Relaxed structures from a DFT study of pyridine adsorbed on fluorinated monoclinic HfO2(001), with 7.6 bridging F per nm²

They can include metastable forms and reference structures, such as a clean host or a free molecule. Learned potentials proposed many of the starting structures, and made any amorphous part.

A slab (C5F16H5Hf32NO56), relaxed in r2SCAN+rVV10 with the first 28 atoms held:
115
Lattice="10.179 0 0 0 10.3684 0 0 0 31" pbc="T T F"
F 4.031 1.17 5
F 9.121 1.17 5
F 4.032 6.354 5
F 9.121 6.354 5
O 4.256 3.743 5.235
O 9.346 3.743 5.235
O 4.256 8.927 5.235
O 9.346 8.927 5.235
F 1.398 0.967 5.609
F 6.487 0.967 5.609
F 1.398 6.151 5.609
F 6.488 6.151 5.609
Hf 3.034 4.912 6.149
Hf 8.123 4.912 6.149
Hf 3.034 10.096 6.149
Hf 8.123 10.096 6.149
Hf 0.001 2.387 6.374
Hf 5.09 2.387 6.374
Hf 0.001 7.572 6.374
Hf 5.09 7.572 6.374
O 1.676 3.53 6.748
O 6.765 3.53 6.748
O 1.676 8.714 6.748
O 6.765 8.714 6.748
O 3.606 1.24 7.465
O 8.695 1.24 7.466
O 3.606 6.424 7.466
O 8.695 6.424 7.465
O 4.034 3.89 7.776
O 9.13 3.889 7.77
O 4.037 9.072 7.769
O 9.127 9.073 7.768
O 0.852 1.599 8.262
O 5.943 1.597 8.263
O 0.855 6.781 8.265
O 5.939 6.785 8.266
Hf 2.454 2.779 8.67
Hf 7.551 2.774 8.663
Hf 2.462 7.958 8.667
Hf 7.55 7.956 8.662
Hf 4.705 0.227 9.111
Hf 9.794 0.227 9.11
Hf 4.706 5.412 9.116
Hf 9.809 5.406 9.118
O 6.366 4.228 9.437
O 1.268 9.402 9.446
O 6.354 9.396 9.45
O 1.277 4.218 9.469
O 3.138 1.329 10.055
O 8.228 1.324 10.053
O 3.138 6.508 10.063
O 8.233 6.508 10.056
O 8.714 3.843 10.341
O 3.614 9.025 10.344
O 8.698 9.031 10.34
O 3.62 3.855 10.364
O 5.477 0.945 10.948
O 0.403 0.96 10.943
O 0.396 6.132 10.963
O 5.482 6.127 10.963
Hf 7.141 4.939 11.278
Hf 2.071 4.96 11.326
Hf 2.052 10.129 11.279
Hf 7.13 10.123 11.283
Hf 4.291 2.406 11.735
Hf 9.402 2.404 11.729
Hf 4.284 7.572 11.75
Hf 9.369 7.58 11.725
O 5.949 3.515 12.078
O 0.84 3.564 12.139
O 5.903 8.747 12.138
O 0.799 8.761 12.111
O 2.707 1.294 12.638
O 7.823 1.274 12.629
O 7.777 6.463 12.643
O 2.702 6.493 12.661
O 8.264 3.933 12.917
O 3.146 9.128 12.915
O 8.241 9.111 12.927
O 3.179 3.955 12.982
O 5.091 1.617 13.631
O 10.12 6.856 13.642
O 10.166 1.657 13.665
O 5.038 6.864 13.685
Hf 6.783 2.737 13.969
Hf 1.681 2.785 14.025
Hf 1.637 7.96 13.988
Hf 6.749 7.95 14.019
Hf 3.718 0.266 14.235
Hf 8.817 0.255 14.25
Hf 8.798 5.447 14.254
Hf 3.717 5.481 14.421
F 5.379 4.119 14.637
F 0.274 4.226 14.769
F 0.282 9.409 14.783
F 5.37 9.414 14.784
O 2.514 1.427 15.185
O 7.592 1.412 15.182
O 2.331 6.603 15.189
O 7.577 6.605 15.193
F 7.805 3.979 15.385
F 2.747 9.165 15.386
F 7.824 9.168 15.399
F 2.709 3.966 15.462
H 4.109 7.871 16.365
N 4.716 5.907 16.517
H 5.363 3.985 16.882
C 4.723 7.185 16.931
C 5.405 5.007 17.229
C 5.461 7.61 18.021
C 6.148 5.349 18.345
H 5.456 8.658 18.29
C 6.196 6.677 18.738
H 6.692 4.58 18.876
H 6.793 6.98 19.589

A slab (C5F16H5Hf32NO56), relaxed in r2SCAN+rVV10 with the first 28 atoms held:
115
Lattice="10.179 0 0 0 10.3684 0 0 0 31" pbc="T T F"
F 4.031 1.17 5
F 9.121 1.17 5
F 4.032 6.354 5
F 9.121 6.354 5
O 4.256 3.743 5.235
O 9.346 3.743 5.235
O 4.256 8.927 5.235
O 9.346 8.927 5.235
F 1.398 0.967 5.609
F 6.487 0.967 5.609
F 1.398 6.151 5.609
F 6.488 6.151 5.609
Hf 3.034 4.912 6.149
Hf 8.123 4.912 6.149
Hf 3.034 10.096 6.149
Hf 8.123 10.096 6.149
Hf 0.001 2.387 6.374
Hf 5.09 2.387 6.374
Hf 0.001 7.572 6.374
Hf 5.09 7.572 6.374
O 1.676 3.53 6.748
O 6.765 3.53 6.748
O 1.676 8.714 6.748
O 6.765 8.714 6.748
O 3.606 1.24 7.465
O 8.695 1.24 7.466
O 3.606 6.424 7.466
O 8.695 6.424 7.465
O 4.037 3.889 7.769
O 9.126 3.888 7.769
O 4.041 9.073 7.769
O 9.123 9.074 7.776
O 0.85 1.6 8.266
O 5.944 1.596 8.264
O 0.853 6.782 8.263
O 5.941 6.784 8.262
Hf 2.46 2.772 8.662
Hf 7.551 2.774 8.667
Hf 2.462 7.958 8.663
Hf 7.543 7.963 8.67
Hf 4.72 0.222 9.118
Hf 9.795 0.228 9.116
Hf 4.704 5.412 9.11
Hf 9.794 5.411 9.111
O 6.357 4.218 9.446
O 1.277 9.412 9.437
O 1.264 4.212 9.45
O 6.366 9.402 9.469
O 3.143 1.324 10.056
O 8.227 1.324 10.063
O 3.139 6.508 10.053
O 8.228 6.514 10.055
O 3.608 3.848 10.34
O 8.703 3.841 10.344
O 3.624 9.027 10.341
O 8.709 9.039 10.364
O 0.387 6.129 10.948
O 5.492 6.144 10.943
O 0.392 0.944 10.963
O 5.486 0.948 10.963
Hf 2.04 4.939 11.283
Hf 7.141 4.945 11.279
Hf 2.052 10.123 11.278
Hf 7.16 10.145 11.326
Hf 4.279 2.396 11.725
Hf 9.374 2.388 11.75
Hf 4.313 7.589 11.729
Hf 9.381 7.591 11.735
O 0.813 3.563 12.138
O 5.888 3.577 12.111
O 0.859 8.7 12.079
O 5.929 8.748 12.139
O 2.688 1.279 12.643
O 2.733 6.459 12.629
O 7.796 6.479 12.638
O 7.791 1.309 12.661
O 3.152 3.927 12.927
O 8.235 3.944 12.915
O 3.175 9.117 12.917
O 8.269 9.14 12.982
O 5.03 1.672 13.642
O 0.002 6.801 13.631
O 10.128 1.679 13.685
O 5.077 6.841 13.665
Hf 1.659 2.767 14.019
Hf 6.726 2.776 13.987
Hf 1.693 7.922 13.97
Hf 6.77 7.971 14.025
Hf 3.727 5.44 14.25
Hf 8.808 5.451 14.235
Hf 3.708 0.263 14.254
Hf 8.806 0.297 14.422
F 0.289 9.303 14.64
F 0.28 4.229 14.785
F 5.371 4.225 14.783
F 5.363 9.411 14.769
O 2.488 1.421 15.193
O 7.42 1.419 15.189
O 2.502 6.597 15.182
O 7.604 6.612 15.185
F 2.733 3.984 15.399
F 7.834 3.982 15.385
F 2.716 9.164 15.385
F 7.798 9.152 15.462
H 9.184 2.687 16.366
N 9.806 0.729 16.517
C 9.803 2.006 16.932
H 0.291 9.18 16.882
C 0.324 10.202 17.229
C 0.359 2.437 18.021
C 1.064 0.182 18.345
H 0.346 3.485 18.289
C 1.102 1.511 18.738
H 1.615 9.786 18.876
H 1.697 1.819 19.589

A slab (C5F16H5Hf32NO56), relaxed in r2SCAN+rVV10 with the first 28 atoms held:
115
Lattice="10.179 0 0 0 10.3684 0 0 0 31" pbc="T T F"
F 4.031 1.17 5
F 9.121 1.17 5
F 4.032 6.354 5
F 9.121 6.354 5
O 4.256 3.743 5.235
O 9.346 3.743 5.235
O 4.256 8.927 5.235
O 9.346 8.927 5.235
F 1.398 0.967 5.609
F 6.487 0.967 5.609
F 1.398 6.151 5.609
F 6.488 6.151 5.609
Hf 3.034 4.912 6.149
Hf 8.123 4.912 6.149
Hf 3.034 10.096 6.149
Hf 8.123 10.096 6.149
Hf 0.001 2.387 6.374
Hf 5.09 2.387 6.374
Hf 0.001 7.572 6.374
Hf 5.09 7.572 6.374
O 1.676 3.53 6.748
O 6.765 3.53 6.748
O 1.676 8.714 6.748
O 6.765 8.714 6.748
O 3.606 1.24 7.465
O 8.695 1.24 7.466
O 3.606 6.424 7.466
O 8.695 6.424 7.465
O 4.037 3.888 7.769
O 9.127 3.889 7.769
O 4.034 9.074 7.776
O 9.13 9.073 7.769
O 0.855 1.596 8.264
O 5.939 1.6 8.266
O 0.851 6.784 8.262
O 5.943 6.782 8.262
Hf 2.462 2.775 8.667
Hf 7.55 2.772 8.662
Hf 2.454 7.964 8.67
Hf 7.551 7.958 8.663
Hf 4.706 0.228 9.116
Hf 9.809 0.222 9.118
Hf 4.705 5.411 9.111
Hf 9.793 5.412 9.11
O 1.268 4.219 9.446
O 6.366 9.412 9.437
O 6.354 4.213 9.45
O 1.277 9.403 9.469
O 3.138 1.325 10.063
O 8.233 1.325 10.056
O 3.139 6.515 10.055
O 8.229 6.509 10.052
O 3.614 3.842 10.344
O 8.698 3.849 10.34
O 8.714 9.028 10.341
O 3.62 9.04 10.365
O 0.403 6.146 10.943
O 5.477 6.131 10.948
O 0.397 0.949 10.963
O 5.483 0.945 10.961
Hf 2.052 4.947 11.279
Hf 7.13 4.941 11.283
Hf 2.071 10.146 11.327
Hf 7.141 10.124 11.277
Hf 4.285 2.389 11.749
Hf 9.369 2.397 11.724
Hf 4.292 7.592 11.735
Hf 9.403 7.59 11.729
O 0.799 3.579 12.111
O 5.903 3.565 12.138
O 5.947 8.704 12.08
O 0.84 8.75 12.14
O 7.778 1.281 12.642
O 2.707 6.48 12.637
O 7.823 6.461 12.629
O 2.703 1.31 12.662
O 3.146 3.946 12.915
O 8.241 3.928 12.927
O 8.264 9.118 12.917
O 3.18 9.142 12.983
O 10.121 1.672 13.64
O 5.092 6.802 13.63
O 5.041 1.679 13.683
O 10.167 6.843 13.665
Hf 1.637 2.777 13.986
Hf 6.749 2.769 14.019
Hf 6.782 7.924 13.97
Hf 1.681 7.974 14.026
Hf 8.816 5.442 14.25
Hf 3.718 5.454 14.235
Hf 8.798 0.265 14.252
Hf 3.719 0.3 14.424
F 5.376 9.3 14.645
F 0.279 4.225 14.782
F 5.368 4.231 14.783
F 0.273 9.412 14.77
O 2.334 1.423 15.19
O 7.58 1.425 15.192
O 2.516 6.616 15.185
O 7.593 6.6 15.182
F 2.739 3.988 15.384
F 7.821 3.988 15.399
F 7.805 9.167 15.384
F 2.707 9.156 15.463
H 4.059 2.694 16.362
N 4.734 0.753 16.513
C 4.711 2.034 16.916
H 5.46 9.227 16.879
C 5.475 10.253 17.214
C 5.468 2.496 17.978
H 5.436 3.547 18.234
C 6.238 0.264 18.304
C 6.256 1.597 18.681
H 6.825 9.888 18.825
H 6.869 1.93 19.509
